Relaxed structures from a DFT study of these cases:
- Re (P63/mmc)
- pseudomorphic Re on Cu(100)

They can include metastable forms and reference structures, such as a clean host or a free molecule. Learned potentials proposed many of the starting structures, and made any amorphous part.

Whole layers (Cu9Re), relaxed in r2SCAN+rVV10 with the first 2 atoms held:
10
Lattice="2.5177 0 0 0 2.5177 0 0 0 36.2" pbc="T T F"
Cu 0 0 2
Cu 1.259 1.259 3.78
Cu 0 0 5.567
Cu 1.259 1.259 7.351
Cu 0 0 9.133
Cu 1.259 1.259 10.916
Cu 0 0 12.694
Cu 1.259 1.259 14.468
Cu 0.001 0.001 16.28
Re 1.26 1.26 18.277

Whole layers (Cu9Re), relaxed in PBEsol with the first 2 atoms held:
10
Lattice="2.52 0 0 0 2.52 0 0 0 36.2326" pbc="T T F"
Cu 0 0 2.002
Cu 1.26 1.26 3.784
Cu 0 0 5.571
Cu 1.26 1.26 7.358
Cu 0 0 9.143
Cu 1.26 1.26 10.93
Cu 2.52 2.52 12.712
Cu 1.26 1.26 14.49
Cu 2.519 2.519 16.306
Re 1.259 1.259 18.292

Whole layers (Cu9Re), relaxed in rev-vdW-DF2 with the first 2 atoms held:
10
Lattice="2.5511 0 0 0 2.5511 0 0 0 36.68" pbc="T T F"
Cu 0 0 2.026
Cu 1.276 1.276 3.83
Cu 0 0 5.643
Cu 1.275 1.275 7.454
Cu 2.551 2.551 9.265
Cu 1.275 1.275 11.075
Cu 2.551 2.551 12.881
Cu 1.275 1.275 14.682
Cu 2.55 2.55 16.519
Re 1.275 1.275 18.519

Whole layers (Cu9Re), relaxed in RPBE with the first 2 atoms held:
10
Lattice="2.5973 0 0 0 2.5973 0 0 0 37.3439" pbc="T T F"
Cu 0 0 2.063
Cu 1.299 1.299 3.9
Cu 0 0 5.743
Cu 1.299 1.299 7.584
Cu 0 0 9.425
Cu 1.299 1.299 11.266
Cu 0 0 13.102
Cu 1.299 1.299 14.933
Cu 0 0 16.807
Re 1.299 1.299 18.805

Whole layers (Cu9Re2), relaxed in r2SCAN+rVV10 with the first 2 atoms held:
11
Lattice="2.5177 0 0 0 2.5177 0 0 0 36.2" pbc="T T F"
Cu 0 0 2
Cu 1.259 1.259 3.78
Cu 0 0 5.569
Cu 1.258 1.258 7.354
Cu 2.517 2.517 9.138
Cu 1.258 1.258 10.921
Cu 2.516 2.516 12.7
Cu 1.257 1.257 14.478
Cu 2.516 2.516 16.282
Re 1.257 1.257 18.278
Re 2.516 2.516 20.444

Whole layers (Cu9Re2), relaxed in PBEsol with the first 2 atoms held:
11
Lattice="2.52 0 0 0 2.52 0 0 0 36.2326" pbc="T T F"
Cu 0 0 2.002
Cu 1.26 1.26 3.784
Cu 0 0 5.57
Cu 1.26 1.26 7.354
Cu 2.52 2.52 9.138
Cu 1.259 1.259 10.921
Cu 2.519 2.519 12.702
Cu 1.259 1.259 14.481
Cu 2.519 2.519 16.287
Re 1.259 1.259 18.273
Re 2.518 2.518 20.416

Whole layers (Cu9Re2), relaxed in rev-vdW-DF2 with the first 2 atoms held:
11
Lattice="2.5511 0 0 0 2.5511 0 0 0 36.68" pbc="T T F"
Cu 0 0 2.026
Cu 1.276 1.276 3.83
Cu 2.55 2.55 5.641
Cu 1.272 1.272 7.449
Cu 2.547 2.547 9.257
Cu 1.27 1.27 11.064
Cu 2.545 2.545 12.867
Cu 1.268 1.268 14.669
Cu 2.544 2.544 16.492
Re 1.268 1.268 18.491
Re 2.544 2.544 20.619

Whole layers (Cu9Re2), relaxed in RPBE with the first 2 atoms held:
11
Lattice="2.5973 0 0 0 2.5973 0 0 0 37.3439" pbc="T T F"
Cu 0 0 2.063
Cu 1.299 1.299 3.9
Cu 2.597 2.597 5.744
Cu 1.297 1.297 7.586
Cu 2.596 2.596 9.429
Cu 1.296 1.296 11.269
Cu 2.594 2.594 13.108
Cu 1.295 1.295 14.943
Cu 2.593 2.593 16.8
Re 1.295 1.295 18.81
Re 2.593 2.593 20.891

Whole layers (Cu9Re3), relaxed in r2SCAN+rVV10 with the first 2 atoms held:
12
Lattice="2.5177 0 0 0 2.5177 0 0 0 36.2" pbc="T T F"
Cu 0 0 2
Cu 1.259 1.259 3.78
Cu 0.001 0.001 5.567
Cu 1.261 1.261 7.352
Cu 0.003 0.003 9.136
Cu 1.263 1.263 10.918
Cu 0.005 0.005 12.698
Cu 1.265 1.265 14.476
Cu 0.007 0.007 16.279
Re 1.266 1.266 18.306
Re 0.006 0.006 20.4
Re 1.264 1.264 22.468

Whole layers (Cu9Re3), relaxed in PBEsol with the first 2 atoms held:
12
Lattice="2.52 0 0 0 2.52 0 0 0 36.2326" pbc="T T F"
Cu 0 0 2.002
Cu 1.26 1.26 3.784
Cu 0.001 0.001 5.57
Cu 1.262 1.262 7.355
Cu 0.004 0.004 9.14
Cu 1.265 1.265 10.924
Cu 0.006 0.006 12.706
Cu 1.267 1.267 14.486
Cu 0.007 0.007 16.293
Re 1.268 1.268 18.314
Re 0.008 0.008 20.396
Re 1.268 1.268 22.454

Whole layers (Cu9Re3), relaxed in rev-vdW-DF2 with the first 2 atoms held:
12
Lattice="2.5511 0 0 0 2.5511 0 0 0 36.68" pbc="T T F"
Cu 0 0 2.026
Cu 1.276 1.276 3.83
Cu 0.001 0.001 5.638
Cu 1.278 1.278 7.444
Cu 0.003 0.003 9.249
Cu 1.28 1.28 11.053
Cu 0.005 0.005 12.856
Cu 1.282 1.282 14.655
Cu 0.007 0.007 16.481
Re 1.284 1.284 18.515
Re 0.009 0.009 20.596
Re 1.284 1.284 22.651

Whole layers (Cu9Re3), relaxed in RPBE with the first 2 atoms held:
12
Lattice="2.5973 0 0 0 2.5973 0 0 0 37.3439" pbc="T T F"
Cu 0 0 2.063
Cu 1.299 1.299 3.9
Cu 2.596 2.596 5.742
Cu 1.296 1.296 7.583
Cu 2.594 2.594 9.421
Cu 1.294 1.294 11.259
Cu 2.592 2.592 13.096
Cu 1.292 1.292 14.93
Cu 2.59 2.59 16.793
Re 1.291 1.291 18.837
Re 2.589 2.589 20.913
Re 1.29 1.29 22.951

Whole layers (Cu9Re), relaxed in r2SCAN+rVV10 with the first 2 atoms held:
10
Lattice="2.5177 0 0 0 2.5177 0 0 0 36.2" pbc="T T F"
Cu 0 0 2
Cu 1.259 1.259 3.78
Cu 0 0 5.569
Cu 1.259 1.259 7.356
Cu 0 0 9.137
Cu 1.259 1.259 10.918
Cu 0 0 12.698
Cu 1.259 1.259 14.502
Re 0 0 16.515
Cu 1.259 1.259 18.461

Whole layers (Cu9Re), relaxed in PBEsol with the first 2 atoms held:
10
Lattice="2.52 0 0 0 2.52 0 0 0 36.2326" pbc="T T F"
Cu 0 0 2.002
Cu 1.26 1.26 3.784
Cu 0 0 5.572
Cu 1.26 1.26 7.361
Cu 0 0 9.144
Cu 1.26 1.26 10.927
Cu 0 0 12.709
Cu 1.26 1.26 14.517
Re 0 0 16.519
Cu 1.26 1.26 18.452

Whole layers (Cu9Re), relaxed in rev-vdW-DF2 with the first 2 atoms held:
10
Lattice="2.5511 0 0 0 2.5511 0 0 0 36.68" pbc="T T F"
Cu 0 0 2.026
Cu 1.276 1.276 3.83
Cu 0 0 5.641
Cu 1.276 1.276 7.452
Cu 0 0 9.256
Cu 1.276 1.276 11.061
Cu 0 0 12.865
Cu 1.276 1.276 14.691
Re 0 0 16.707
Cu 1.276 1.276 18.654

Whole layers (Cu9Re), relaxed in RPBE with the first 2 atoms held:
10
Lattice="2.5973 0 0 0 2.5973 0 0 0 37.3439" pbc="T T F"
Cu 0 0 2.063
Cu 1.299 1.299 3.9
Cu 0 0 5.742
Cu 1.299 1.299 7.585
Cu 0 0 9.421
Cu 1.299 1.299 11.257
Cu 0 0 13.091
Cu 1.299 1.299 14.952
Re 0 0 16.97
Cu 1.299 1.299 18.901
